Relaxed structures: P21/m HfSe3(101) on F-43m AlAs(100)

3 cells of HfSe3(101) on 8 of AlAs(100), with [10-1] along [001]; the film is strained by +1.5% and −1.5% in the plane and +0.3% along its normal. The learned potential PET-MAD placed the film on the substrate, for up to three pairs of terminations. DFT then relaxed up to 6 Å on each side of the interface, with the rest of the substrate held and the rest of the film rigid, and the same atoms of each slab alone.

The interface (56 Al, 56 As, 30 Hf and 90 Se atoms), relaxed in r2SCAN+rVV10:
232
Lattice="8.0146 8.0146 0 -8.0146 8.0146 0 0 0 53.76" pbc="T T F"
As -2.002 3.728 6.504
As 2.004 4.293 6.506
As -6.01 7.735 6.504
As 2.005 7.735 6.504
As -2.003 8.3 6.506
As 6.011 8.3 6.506
As -2.002 11.743 6.504
As 2.004 12.307 6.506
Al 2.007 2.007 6.683
Al -2.001 6.014 6.683
Al 6.014 6.014 6.683
Al 2.007 10.021 6.683
Al -4.006 4.005 7.976
Al 0 4.005 7.976
Al -8.013 8.013 7.976
Al -4.008 8.012 7.976
Al 0.002 8.013 7.976
Al 4.007 8.012 7.976
Al -4.006 12.02 7.976
Al 0 12.019 7.976
As 0.015 2 9.426
As -3.993 6.007 9.426
As -0.015 6.009 9.425
As 4.022 6.007 9.426
As -4.022 10.016 9.425
As 0.015 10.014 9.426
As 3.992 10.016 9.425
As -0.015 14.023 9.425
Al -2.004 2.004 10.838
Al 2.004 2.004 10.838
Al -6.011 6.011 10.838
Al -2.004 6.011 10.838
Al 2.004 6.011 10.838
Al 6.011 6.011 10.838
Al -2.004 10.018 10.838
Al 2.004 10.018 10.838
As -2.004 4.007 12.255
As 2.004 4.007 12.255
As -6.011 8.015 12.255
As -2.004 8.015 12.255
As 2.004 8.015 12.255
As 6.011 8.015 12.255
As -2.004 12.022 12.255
As 2.004 12.022 12.255
Al 0 0 13.672
Al -4.007 4.007 13.672
Al 0 4.007 13.672
Al 4.007 4.007 13.672
Al -4.007 8.015 13.672
Al 0 8.015 13.672
Al 4.007 8.015 13.672
Al 0 12.022 13.672
As 0 2.004 15.089
As -4.007 6.011 15.089
As 0 6.011 15.089
As 4.007 6.011 15.089
As -4.007 10.018 15.089
As 0 10.018 15.089
As 4.007 10.018 15.089
As 0 14.026 15.089
Al -2.004 2.004 16.506
Al 2.004 2.004 16.506
Al -6.011 6.011 16.506
Al -2.004 6.011 16.506
Al 2.004 6.011 16.506
Al 6.011 6.011 16.506
Al -2.004 10.018 16.506
Al 2.004 10.018 16.506
As -2.004 4.007 17.922
As 2.004 4.007 17.922
As -6.011 8.015 17.922
As -2.004 8.015 17.922
As 2.004 8.015 17.922
As 6.011 8.015 17.922
As -2.004 12.022 17.922
As 2.004 12.022 17.922
Al 0 4.021 19.335
Al 4.007 7.866 19.334
Al -0.004 8.035 19.335
Al -3.996 8.137 19.345
Al -0.006 12.021 19.338
Al 4.01 12.001 19.299
Al 0.001 16.012 19.33
Al 4.005 4.008 19.409
As -3.97 6.069 20.591
As 3.994 9.915 20.578
As -0.029 2.009 20.722
As 0.009 6.03 20.746
As -0.021 14.016 20.742
As 0.011 10.026 20.758
As 4.016 5.951 20.928
As -3.989 10.072 20.927
Al -5.933 6.075 22.014
Al -2.042 6.017 22.086
Al 5.922 9.849 22.053
Al 2.082 9.916 22.085
Al 1.9 1.941 22.256
Al 1.927 6.129 22.308
Al -1.879 10.093 22.337
Al -1.915 14.028 22.354
As -2.528 3.912 23.315
As 2.713 12.013 23.279
As 1.379 4.027 23.599
As -6.411 7.909 23.579
As -1.964 7.942 23.619
As 1.797 8.135 23.74
As 6.163 8.075 23.738
As -1.559 12.059 23.843
Al -4.211 7.766 24.392
Al 3.985 8.662 24.577
Al 0.724 12.307 24.649
Al -0.613 3.498 24.946
Se 1.794 5.341 26.217
Se -0.92 8.184 26.241
Se -3.857 10.582 26.235
Se 0.716 1.943 26.504
Se 4.116 10.115 26.474
Se -1.702 4.715 26.725
Se -4.365 7.198 26.697
Se 1.114 12.762 26.917
Se 6.473 7.416 27.462
Hf -1.603 2.148 27.919
Hf -4.251 4.685 27.897
Hf -6.843 7.369 27.862
Se -2.7 11.669 27.99
Hf 2.54 3.612 28.168
Hf -0.027 6.332 28.196
Hf -2.723 8.941 28.18
Se 2.669 6.347 28.253
Se -0.004 9.012 28.346
Se -2.524 6.474 29.315
Se -5.249 9.159 29.28
Se 0.132 3.821 29.356
Se 7.269 8.215 29.564
Se 4.656 11.043 29.644
Se 2.111 13.777 29.662
Se 3.812 7.522 30.715
Se 1.15 10.209 30.708
Se -1.539 12.848 30.725
Se 3.105 4.09 30.938
Se -2.267 9.451 30.939
Se 0.43 6.77 30.964
Se 0.536 1.569 32.036
Se -2.136 4.241 32.036
Se -4.808 6.913 32.036
Hf 0.628 4.295 32.08
Hf -2.044 6.967 32.08
Hf -4.715 9.638 32.08
Hf 4.725 5.754 32.598
Hf 2.053 8.426 32.598
Se 4.82 8.478 32.631
Hf -0.619 11.098 32.598
Se 2.149 11.15 32.631
Se -0.523 13.821 32.631
Se 2.267 5.951 33.723
Se -0.405 8.623 33.723
Se -3.076 11.294 33.723
Se 1.534 2.507 33.962
Se -1.137 5.179 33.962
Se -3.809 7.851 33.962
Se 5.964 9.681 35.132
Se 3.293 12.353 35.132
Se 0.621 15.024 35.132
Se 5.238 6.249 35.371
Se 2.566 8.92 35.371
Se -0.105 11.592 35.371
Se 2.688 3.721 36.452
Se 0.016 6.393 36.452
Hf 2.78 6.447 36.496
Se -2.655 9.065 36.452
Hf 0.108 9.119 36.496
Hf -2.563 11.79 36.496
Se -1.042 2.615 37.046
Se -3.714 5.287 37.046
Hf 6.877 7.906 37.013
Se -6.385 7.958 37.046
Hf 4.205 10.578 37.013
Hf 1.534 13.249 37.013
Se 4.419 8.103 38.138
Se 1.747 10.775 38.138
Se -0.924 13.446 38.138
Se 3.686 4.66 38.377
Se 1.015 7.331 38.377
Se -1.657 10.003 38.377
Se 0.102 3.819 39.548
Se -2.57 6.49 39.548
Se -5.241 9.162 39.548
Se 7.39 8.401 39.786
Se 4.718 11.072 39.786
Se 2.047 13.744 39.786
Se 4.84 5.873 40.867
Se 2.168 8.545 40.867
Hf 4.932 8.599 40.911
Se -0.503 11.217 40.867
Hf 2.26 11.271 40.911
Hf -0.411 13.942 40.911
Hf 1.014 2.044 41.428
Hf -1.658 4.715 41.428
Hf -4.329 7.387 41.428
Se 1.11 4.767 41.461
Se -1.562 7.439 41.461
Se -4.233 10.111 41.461
Se -1.451 2.242 42.565
Se -4.122 4.913 42.565
Se -6.794 7.585 42.565
Se 5.835 6.823 42.778
Se 3.163 9.494 42.778
Se 0.492 12.166 42.778
Se 2.383 6.076 44.025
Se -0.289 8.748 44.025
Se -2.96 11.419 44.025
Se 1.521 2.54 44.158
Se -1.151 5.211 44.158
Se -3.822 7.883 44.158
Hf -0.908 2.781 45.386
Hf -3.58 5.453 45.386
Hf -6.251 8.124 45.386
Se 7.027 8.056 45.375
Se 4.355 10.727 45.375
Se 1.684 13.399 45.375
Hf 3.062 4.078 45.767
Hf 0.39 6.75 45.767
Hf -2.281 9.421 45.767
Se 3.151 6.834 46.122
Se 0.48 9.506 46.122
Se -2.192 12.177 46.122
Se 0.74 4.434 47.029
Se -1.932 7.106 47.029
Se -4.603 9.777 47.029
Se 0.01 1.026 47.27
Se -2.662 3.697 47.27
Se -5.333 6.369 47.27

The strained slab of P21/m HfSe3(101) alone (30 Hf and 90 Se atoms), relaxed in r2SCAN+rVV10:
120
Lattice="8.0146 8.0146 0 -8.0146 8.0146 0 0 0 34.56" pbc="T T F"
Se 1.602 5.269 6.781
Se -1.069 7.94 6.781
Se -3.741 10.612 6.781
Se 0.905 1.899 7.02
Se -1.767 4.571 7.019
Se -4.438 7.242 7.02
Se 6.518 7.51 7.9
Se 3.846 10.181 7.901
Se 1.175 12.853 7.9
Hf -1.416 2.249 8.281
Hf -4.087 4.92 8.281
Hf -6.759 7.592 8.281
Hf 2.544 3.538 8.665
Hf -0.127 6.21 8.665
Se 2.618 6.281 8.653
Hf -2.799 8.881 8.665
Se -0.053 8.953 8.654
Se -2.725 11.624 8.653
Se 0.119 3.785 9.888
Se -2.552 6.456 9.888
Se -5.224 9.128 9.888
Se 7.263 8.258 10.016
Se 4.592 10.93 10.017
Se 1.92 13.601 10.016
Se 3.809 7.506 11.255
Se 1.138 10.178 11.255
Se -1.534 12.849 11.255
Se 3.088 4.08 11.474
Se 0.417 6.751 11.474
Se -2.255 9.423 11.474
Se 0.536 1.556 12.566
Se -2.136 4.228 12.566
Hf 0.628 4.282 12.61
Se -4.807 6.899 12.566
Hf -2.043 6.953 12.61
Hf -4.715 9.625 12.61
Hf 4.725 5.741 13.127
Hf 2.053 8.412 13.127
Hf -0.618 11.084 13.127
Se 4.821 8.464 13.16
Se 2.149 11.136 13.16
Se -0.522 13.808 13.16
Se 2.267 5.938 14.252
Se -0.405 8.609 14.252
Se -3.076 11.281 14.252
Se 1.535 2.494 14.492
Se -1.137 5.166 14.492
Se -3.808 7.837 14.492
Se 5.965 9.668 15.662
Se 3.293 12.339 15.662
Se 0.622 15.011 15.662
Se 5.238 6.235 15.9
Se 2.567 8.907 15.9
Se -0.105 11.578 15.9
Se 2.688 3.708 16.981
Se 0.016 6.38 16.981
Hf 2.78 6.434 17.025
Se -2.655 9.051 16.981
Hf 0.108 9.105 17.025
Hf -2.563 11.777 17.025
Hf 6.877 7.893 17.543
Hf 4.205 10.564 17.543
Hf 1.534 13.236 17.543
Se -1.042 2.602 17.576
Se -3.713 5.274 17.576
Se -6.385 7.945 17.576
Se 4.419 8.09 18.668
Se 1.747 10.761 18.668
Se -0.924 13.433 18.668
Se 3.687 4.646 18.907
Se 1.015 7.318 18.907
Se -1.656 9.989 18.907
Se 0.102 3.805 20.077
Se -2.569 6.477 20.077
Se -5.241 9.148 20.077
Se 7.39 8.387 20.316
Se 4.719 11.059 20.316
Se 2.047 13.73 20.316
Se 4.84 5.86 21.397
Se 2.168 8.531 21.397
Hf 4.932 8.586 21.44
Se -0.503 11.203 21.397
Hf 2.26 11.257 21.44
Hf -0.411 13.929 21.44
Hf 1.014 2.03 21.958
Hf -1.657 4.702 21.958
Se 1.11 4.754 21.991
Hf -4.329 7.373 21.958
Se -1.562 7.426 21.991
Se -4.233 10.097 21.991
Se -1.45 2.228 23.095
Se -4.122 4.9 23.095
Se -6.793 7.571 23.095
Se 5.835 6.809 23.307
Se 3.164 9.481 23.307
Se 0.492 12.152 23.307
Se 2.383 6.063 24.555
Se -0.288 8.734 24.555
Se -2.96 11.406 24.555
Se 1.521 2.526 24.688
Se -1.15 5.198 24.688
Se -3.822 7.869 24.688
Hf -0.908 2.768 25.916
Hf -3.579 5.439 25.916
Se 7.027 8.042 25.905
Hf -6.251 8.111 25.916
Se 4.356 10.714 25.905
Se 1.684 13.386 25.905
Hf 3.062 4.064 26.297
Hf 0.39 6.736 26.297
Hf -2.281 9.408 26.297
Se 3.151 6.821 26.651
Se 0.48 9.492 26.651
Se -2.192 12.164 26.651
Se 0.74 4.42 27.558
Se -1.932 7.092 27.558
Se -4.603 9.764 27.558
Se 0.01 1.012 27.799
Se -2.662 3.684 27.799
Se -5.333 6.355 27.799

The strained slab of P21/m HfSe3(101) alone (30 Hf and 90 Se atoms), relaxed in r2SCAN+rVV10:
120
Lattice="8.0146 8.0146 0 -8.0146 8.0146 0 0 0 38.4" pbc="T T F"
Se 1.088 6.332 6.669
Se -1.583 9.003 6.669
Se -4.255 11.675 6.669
Se 2.319 7.569 8.267
Se -0.353 10.24 8.267
Se -3.024 12.912 8.267
Hf 2.28 4.853 8.692
Hf -0.391 7.525 8.692
Hf -3.063 10.196 8.692
Se -0.212 5.035 9.623
Se -2.884 7.706 9.623
Se -5.556 10.378 9.623
Se 3.612 8.838 10.941
Se 0.94 11.509 10.941
Se -1.731 14.181 10.941
Se 2.893 5.467 11.246
Se 0.221 8.139 11.246
Se -2.45 10.81 11.246
Se 0.34 2.906 12.295
Se -2.332 5.578 12.295
Hf 0.389 5.64 12.316
Se -5.004 8.25 12.295
Hf -2.282 8.312 12.316
Hf -4.954 10.983 12.316
Hf 4.548 7.111 12.845
Hf 1.877 9.783 12.845
Se 4.617 9.861 12.812
Hf -0.795 12.454 12.845
Se 1.945 12.533 12.812
Se -0.726 15.204 12.812
Se 2.079 7.309 13.961
Se -0.592 9.98 13.961
Se -3.264 12.652 13.961
Se 1.307 3.905 14.2
Se -1.364 6.577 14.2
Se -4.036 9.248 14.2
Se -2.205 2.992 15.371
Se -4.877 5.663 15.371
Se -7.548 8.335 15.371
Se 5.048 7.609 15.609
Se 2.377 10.28 15.609
Se -0.295 12.951 15.609
Se 2.521 5.058 16.69
Se -0.151 7.73 16.69
Hf 2.575 7.822 16.734
Se -2.822 10.401 16.69
Hf -0.096 10.493 16.734
Hf -2.768 13.165 16.734
Se -1.256 4 17.284
Se -3.928 6.671 17.284
Hf 6.706 9.247 17.251
Se -6.6 9.343 17.284
Hf 4.034 11.919 17.251
Hf 1.363 14.59 17.251
Se 4.231 9.461 18.376
Se 1.56 12.132 18.376
Se -1.112 14.804 18.376
Se 3.459 6.057 18.616
Se 0.788 8.729 18.616
Se -1.884 11.4 18.616
Se -0.053 5.144 19.786
Se -2.725 7.815 19.786
Se -5.396 10.487 19.786
Se -0.814 1.746 20.024
Se -3.486 4.417 20.024
Se -6.157 7.089 20.024
Se 4.673 7.21 21.105
Se 2.001 9.882 21.105
Hf 4.727 9.974 21.149
Se -0.67 12.553 21.105
Hf 2.056 12.645 21.149
Hf -0.616 15.317 21.149
Hf 0.843 3.385 21.667
Hf -1.828 6.056 21.667
Se 0.896 6.152 21.7
Hf -4.5 8.728 21.667
Se -1.776 8.823 21.7
Se -4.448 11.495 21.7
Se -1.631 3.598 22.791
Se -4.303 6.27 22.791
Se -6.974 8.941 22.791
Se 5.611 8.209 23.031
Se 2.94 10.881 23.031
Se 0.268 13.552 23.031
Se 2.099 7.296 24.201
Se -0.573 9.967 24.201
Se -3.244 12.639 24.201
Se 1.338 3.898 24.44
Se -1.334 6.569 24.44
Se -4.005 9.241 24.44
Se -1.204 1.344 25.576
Se -3.875 4.016 25.576
Hf -1.135 4.099 25.563
Se -6.547 6.687 25.576
Hf -3.807 6.77 25.563
Hf -6.478 9.442 25.563
Hf 3.029 5.567 26.078
Hf 0.358 8.239 26.078
Se 3.085 8.307 26.085
Hf -2.314 10.911 26.078
Se 0.413 10.979 26.085
Se -2.258 13.65 26.085
Se 0.523 5.739 27.157
Se -2.148 8.411 27.157
Se -4.819 11.083 27.157
Se -0.218 2.349 27.458
Se -2.89 5.021 27.458
Se -5.561 7.692 27.458
Se 3.619 6.159 28.79
Se 0.947 8.831 28.79
Se -1.724 11.502 28.79
Hf 1.125 6.346 29.723
Hf -1.546 9.018 29.723
Hf -4.218 11.689 29.723
Se 1.08 3.622 30.127
Se -1.591 6.294 30.127
Se -4.263 8.965 30.127
Se 2.304 4.846 31.737
Se -0.367 7.518 31.737
Se -3.039 10.189 31.737

The interface (56 Al, 56 As, 30 Hf and 90 Se atoms), relaxed in r2SCAN+rVV10:
232
Lattice="8.0146 8.0146 0 -8.0146 8.0146 0 0 0 56" pbc="T T F"
As -2.001 3.984 6.886
As -6.008 7.992 6.886
As 2.006 7.992 6.886
As -2.001 11.999 6.886
Al -3.483 4.006 8.678
Al -0.526 4.009 8.683
Al -7.49 8.014 8.678
Al -4.533 8.017 8.683
Al 0.524 8.014 8.678
Al 3.482 8.017 8.683
Al -3.483 12.021 8.678
Al -0.526 12.024 8.683
As 0.004 2.005 9.995
As -4.003 6.012 9.995
As 0 6.012 9.997
As 4.011 6.012 9.995
As -4.007 10.019 9.997
As 0.004 10.02 9.995
As 4.007 10.019 9.997
As 0 14.026 9.997
Al 2.004 2.028 11.426
Al -2.004 6.035 11.426
Al 2.005 5.987 11.424
Al 6.011 6.035 11.426
Al -2.003 9.994 11.424
Al 2.004 10.042 11.426
Al 6.012 9.994 11.424
Al 2.005 14.001 11.424
As -2.004 4.007 12.835
As 2.004 4.007 12.835
As -6.011 8.015 12.835
As -2.004 8.015 12.835
As 2.004 8.015 12.835
As 6.011 8.015 12.835
As -2.004 12.022 12.835
As 2.004 12.022 12.835
Al 0 0 14.252
Al -4.007 4.007 14.252
Al 0 4.007 14.252
Al 4.007 4.007 14.252
Al -4.007 8.015 14.252
Al 0 8.015 14.252
Al 4.007 8.015 14.252
Al 0 12.022 14.252
As 0 2.004 15.669
As -4.007 6.011 15.669
As 0 6.011 15.669
As 4.007 6.011 15.669
As -4.007 10.018 15.669
As 0 10.018 15.669
As 4.007 10.018 15.669
As 0 14.026 15.669
Al -2.004 2.004 17.085
Al 2.004 2.004 17.085
Al -6.011 6.011 17.085
Al -2.004 6.011 17.085
Al 2.004 6.011 17.085
Al 6.011 6.011 17.085
Al -2.004 10.018 17.085
Al 2.004 10.018 17.085
As -2.004 4.007 18.502
As 2.004 4.007 18.502
As -6.011 8.015 18.502
As -2.004 8.015 18.502
As 2.004 8.015 18.502
As 6.011 8.015 18.502
As -2.004 12.022 18.502
As 2.004 12.022 18.502
Al 0 0 19.919
Al -4.007 4.007 19.919
Al 0 4.007 19.919
Al 4.007 4.007 19.919
Al -4.007 8.015 19.919
Al 0 8.015 19.919
Al 4.007 8.015 19.919
Al 0 12.022 19.919
As -4.045 5.989 21.304
As 0.053 6 21.342
As 3.918 6.017 21.34
As -4.032 10.043 21.277
As 0.203 10.03 21.317
As 0.019 14.022 21.334
As -0.064 2.001 21.365
As 3.963 10.001 21.373
Al -1.899 10.141 22.469
Al -2.006 5.964 22.628
Al 5.965 6.031 22.648
Al -6.029 9.994 22.71
Al 5.919 9.944 22.809
Al 2.017 13.995 22.797
Al 1.978 6.047 22.898
Al 2.089 9.989 22.997
As -2.054 8.113 23.7
As -1.962 12.028 23.973
As -5.937 8.018 24.146
As 2.022 3.945 24.228
As -2.116 4.041 24.19
As 5.917 7.899 24.175
As 2.148 12.086 24.386
As 1.961 7.947 24.553
Al -0.093 3.367 25.275
Al -3.826 8.598 25.362
Al -3.845 11.232 25.378
Al -0.446 8.125 25.477
Al -0.053 12.221 25.52
Al 0.016 15.932 25.46
Al -3.816 4.809 25.845
Al 4.141 7.567 25.963
As -2.478 6.905 26.663
As -0.976 10.229 26.728
As 3.993 5.151 26.861
Se 0.362 14.098 26.91
As -0.174 1.762 27.067
Se 5.483 9.113 27.413
Se 3.286 11.676 27.805
Se 2.912 7.715 28.481
Se -2.254 12.913 28.532
Se 0.467 10.139 28.635
Se -4.749 10.398 28.982
Se -2.209 7.544 29.059
Se 0.548 5.025 29.181
Hf 3.264 5.126 29.519
Hf -2.077 10.286 29.555
Se -3.345 3.796 29.757
Hf 0.432 7.721 29.818
Se -6.056 6.51 29.962
Hf 4.67 9.053 30.072
Se -0.703 1.121 30.174
Hf -0.602 14.629 30.227
Hf 1.96 12.007 30.25
Se 4.82 6.652 31.22
Se 2.179 9.393 31.208
Se -4.123 11.074 31.177
Se -0.568 12.062 31.166
Se 1.301 5.74 31.341
Se -1.274 8.68 31.525
Se 0.497 2.368 32.549
Se -2.162 5.058 32.583
Se -4.827 7.728 32.559
Se 5.088 9.699 32.805
Se 2.463 12.361 32.85
Se -0.231 15.007 32.87
Se 2.575 7.123 33.905
Hf 5.3 7.215 33.949
Se -0.097 9.794 33.905
Hf 2.629 9.886 33.949
Se -2.769 12.466 33.905
Hf -0.043 12.558 33.949
Hf -1.255 3.297 34.466
Se 1.469 3.393 34.499
Hf -3.927 5.969 34.466
Se -1.203 6.064 34.499
Hf -6.598 8.64 34.466
Se -3.874 8.736 34.499
Se 6.956 8.854 35.591
Se 4.285 11.525 35.591
Se 1.613 14.197 35.591
Se 3.513 8.122 35.831
Se 0.841 10.793 35.831
Se -1.83 13.465 35.831
Se 2.672 4.537 37.001
Se 0 7.208 37.001
Se -2.671 9.88 37.001
Se -0.761 3.811 37.239
Se -3.432 6.482 37.239
Se -6.104 9.154 37.239
Se 4.727 9.275 38.32
Se 2.055 11.946 38.32
Se -0.617 14.618 38.32
Hf -0.562 1.352 38.364
Hf -3.234 4.024 38.364
Hf -5.905 6.695 38.364
Hf 0.897 5.449 38.882
Se 3.621 5.545 38.914
Hf -1.775 8.121 38.882
Se 0.949 8.216 38.914
Hf -4.446 10.792 38.882
Se -1.723 10.888 38.914
Se 1.094 2.991 40.007
Se -1.578 5.663 40.007
Se -4.249 8.334 40.007
Se 5.665 10.274 40.246
Se 2.993 12.945 40.246
Se 0.322 15.617 40.246
Se 4.824 6.689 41.416
Se 2.152 9.361 41.416
Se -0.519 12.032 41.416
Se 1.391 5.963 41.655
Se -1.28 8.634 41.655
Se -3.952 11.306 41.655
Se -1.136 3.412 42.735
Se -3.808 6.084 42.735
Se -6.479 8.755 42.735
Hf 1.59 3.504 42.779
Hf -1.082 6.176 42.779
Hf -3.753 8.847 42.779
Hf 3.049 7.601 43.297
Se 5.773 7.697 43.33
Hf 0.377 10.273 43.297
Se 3.101 10.368 43.33
Hf -2.294 12.944 43.297
Se 0.43 13.04 43.33
Se 3.247 5.137 44.434
Se 0.575 7.808 44.434
Se -2.096 10.48 44.434
Se -0.187 4.407 44.646
Se -2.858 7.079 44.646
Se -5.53 9.75 44.646
Se -0.933 0.955 45.893
Se -3.605 3.627 45.893
Se -6.276 6.298 45.893
Se 3.545 8.108 46.027
Se 0.873 10.78 46.027
Se -1.798 13.451 46.027
Se 1.046 5.599 47.244
Se -1.625 8.271 47.244
Se -4.296 10.943 47.244
Hf 3.786 5.679 47.255
Hf 1.115 8.351 47.255
Hf -1.557 11.022 47.255
Hf 5.083 9.649 47.635
Hf 2.412 12.32 47.635
Hf -0.26 14.992 47.635
Se -0.175 1.724 47.99
Se -2.847 4.395 47.99
Se -5.518 7.067 47.99
Se 5.439 7.327 48.897
Se 2.768 9.998 48.897
Se 0.096 12.67 48.897
Se 2.031 6.597 49.138
Se -0.641 9.268 49.138
Se -3.312 11.94 49.138
